Relaxed structures: Fm-3m ScN(100) on P-4m2 AlInP2(112) [zincblende (110)]

9 cells of ScN(100) on 2 of AlInP2(112), with [02-1] along [20-1]; the film is strained by +2.8% and −3.2% in the plane and +0.3% along its normal. The learned potential PET-MAD placed the film on the substrate, for up to three pairs of terminations. DFT then relaxed up to 6 Å on each side of the interface, with the rest of the substrate held and the rest of the film rigid, and the same atoms of each slab alone.

The strained slab of Fm-3m ScN(100) alone (90 N and 90 Sc atoms), relaxed in r2SCAN+rVV10:
180
Lattice="5.6563 8.0216 0 -5.6563 8.0216 0 0 0 33.6" pbc="T T F"
N 0 0.405 6.724
Sc 0.315 2.632 6.731
N -1.886 3.079 6.724
Sc 2.828 4.415 6.731
N 0.628 4.862 6.724
Sc -1.571 5.306 6.731
N -3.771 5.753 6.724
N 3.142 6.644 6.724
Sc 0.943 7.089 6.731
N -1.257 7.536 6.724
Sc -3.456 7.98 6.731
Sc 3.457 8.872 6.731
N 1.257 9.318 6.724
Sc -0.943 9.763 6.731
N -3.143 10.209 6.724
Sc 1.571 11.545 6.731
N -0.629 11.992 6.724
Sc -0.314 14.219 6.731
Sc 0 0.404 8.912
N 0.314 2.633 8.905
Sc -1.885 3.078 8.912
N 2.828 4.415 8.905
Sc 0.628 4.861 8.912
N -1.571 5.307 8.905
Sc -3.771 5.752 8.912
Sc 3.142 6.643 8.912
N 0.943 7.089 8.905
Sc -1.257 7.535 8.912
N -3.457 7.981 8.905
N 3.457 8.872 8.905
Sc 1.257 9.317 8.912
N -0.943 9.763 8.905
Sc -3.142 10.209 8.912
N 1.571 11.546 8.905
Sc -0.628 11.991 8.912
N -0.314 14.22 8.905
N 0 0.405 11.157
Sc 0.314 2.632 11.157
N -1.885 3.079 11.157
Sc 2.828 4.415 11.157
N 0.629 4.861 11.157
Sc -1.571 5.306 11.157
N -3.771 5.753 11.157
N 3.143 6.644 11.157
Sc 0.943 7.089 11.157
N -1.257 7.535 11.157
Sc -3.457 7.98 11.157
Sc 3.457 8.871 11.157
N 1.257 9.318 11.157
Sc -0.943 9.763 11.157
N -3.142 10.209 11.157
Sc 1.571 11.545 11.157
N -0.628 11.992 11.157
Sc -0.314 14.219 11.157
Sc 0 0.405 13.394
N 0.314 2.633 13.394
Sc -1.885 3.078 13.394
N 2.828 4.415 13.394
Sc 0.629 4.861 13.394
N -1.571 5.307 13.394
Sc -3.771 5.752 13.394
Sc 3.142 6.644 13.394
N 0.943 7.089 13.394
Sc -1.257 7.535 13.394
N -3.457 7.981 13.394
N 3.457 8.872 13.394
Sc 1.257 9.318 13.394
N -0.943 9.763 13.394
Sc -3.142 10.209 13.394
N 1.571 11.546 13.394
Sc -0.629 11.991 13.394
N -0.314 14.22 13.394
N 0 0.405 15.652
Sc 0.314 2.633 15.652
N -1.885 3.078 15.652
Sc 2.828 4.415 15.652
N 0.629 4.861 15.652
Sc -1.571 5.307 15.652
N -3.771 5.752 15.652
N 3.142 6.644 15.652
Sc 0.943 7.089 15.652
N -1.257 7.535 15.652
Sc -3.457 7.981 15.652
Sc 3.457 8.872 15.652
N 1.257 9.318 15.652
Sc -0.943 9.763 15.652
N -3.142 10.209 15.652
Sc 1.571 11.546 15.652
N -0.629 11.991 15.652
Sc -0.314 14.22 15.652
Sc 0 0.405 17.91
N 0.314 2.633 17.91
Sc -1.885 3.078 17.91
N 2.828 4.415 17.91
Sc 0.629 4.861 17.91
N -1.571 5.307 17.91
Sc -3.771 5.752 17.91
Sc 3.142 6.644 17.91
N 0.943 7.089 17.91
Sc -1.257 7.535 17.91
N -3.457 7.981 17.91
N 3.457 8.872 17.91
Sc 1.257 9.318 17.91
N -0.943 9.763 17.91
Sc -3.142 10.209 17.91
N 1.571 11.546 17.91
Sc -0.629 11.991 17.91
N -0.314 14.22 17.91
N 0 0.405 20.168
Sc 0.314 2.633 20.168
N -1.885 3.078 20.168
Sc 2.828 4.415 20.168
N 0.629 4.861 20.168
Sc -1.571 5.307 20.168
N -3.771 5.752 20.168
N 3.142 6.644 20.168
Sc 0.943 7.089 20.168
N -1.257 7.535 20.168
Sc -3.457 7.981 20.168
Sc 3.457 8.872 20.168
N 1.257 9.318 20.168
Sc -0.943 9.763 20.168
N -3.142 10.209 20.168
Sc 1.571 11.546 20.168
N -0.629 11.991 20.168
Sc -0.314 14.22 20.168
Sc 0 0.405 22.426
N 0.314 2.633 22.426
Sc -1.885 3.078 22.426
N 2.828 4.415 22.426
Sc 0.629 4.861 22.426
N -1.571 5.307 22.426
Sc -3.771 5.752 22.426
Sc 3.142 6.644 22.426
N 0.943 7.089 22.426
Sc -1.257 7.535 22.426
N -3.457 7.981 22.426
N 3.457 8.872 22.426
Sc 1.257 9.318 22.426
N -0.943 9.763 22.426
Sc -3.142 10.209 22.426
N 1.571 11.546 22.426
Sc -0.629 11.991 22.426
N -0.314 14.22 22.426
Sc 0.317 2.633 24.645
Sc 2.831 4.415 24.645
Sc -1.568 5.307 24.645
Sc 0.946 7.089 24.645
Sc -3.454 7.981 24.645
Sc 3.46 8.872 24.645
Sc -0.94 9.763 24.645
Sc 1.574 11.546 24.645
Sc -0.311 14.22 24.645
N -0.001 0.404 24.661
N -1.886 3.078 24.661
N 0.628 4.86 24.661
N -3.772 5.752 24.661
N 3.142 6.643 24.661
N -1.258 7.534 24.661
N 1.256 9.317 24.661
N -3.143 10.208 24.661
N -0.629 11.991 24.661
Sc 0.001 0.403 26.818
N 0.315 2.631 26.846
Sc -1.885 3.077 26.818
N 2.828 4.414 26.846
Sc 0.629 4.859 26.818
N -1.571 5.305 26.846
Sc -3.77 5.75 26.818
Sc 3.143 6.642 26.818
N 0.943 7.088 26.846
Sc -1.256 7.533 26.818
N -3.456 7.979 26.846
N 3.457 8.87 26.846
Sc 1.258 9.316 26.818
N -0.942 9.761 26.846
Sc -3.142 10.207 26.818
N 1.571 11.544 26.846
Sc -0.628 11.989 26.818
N -0.314 14.218 26.846
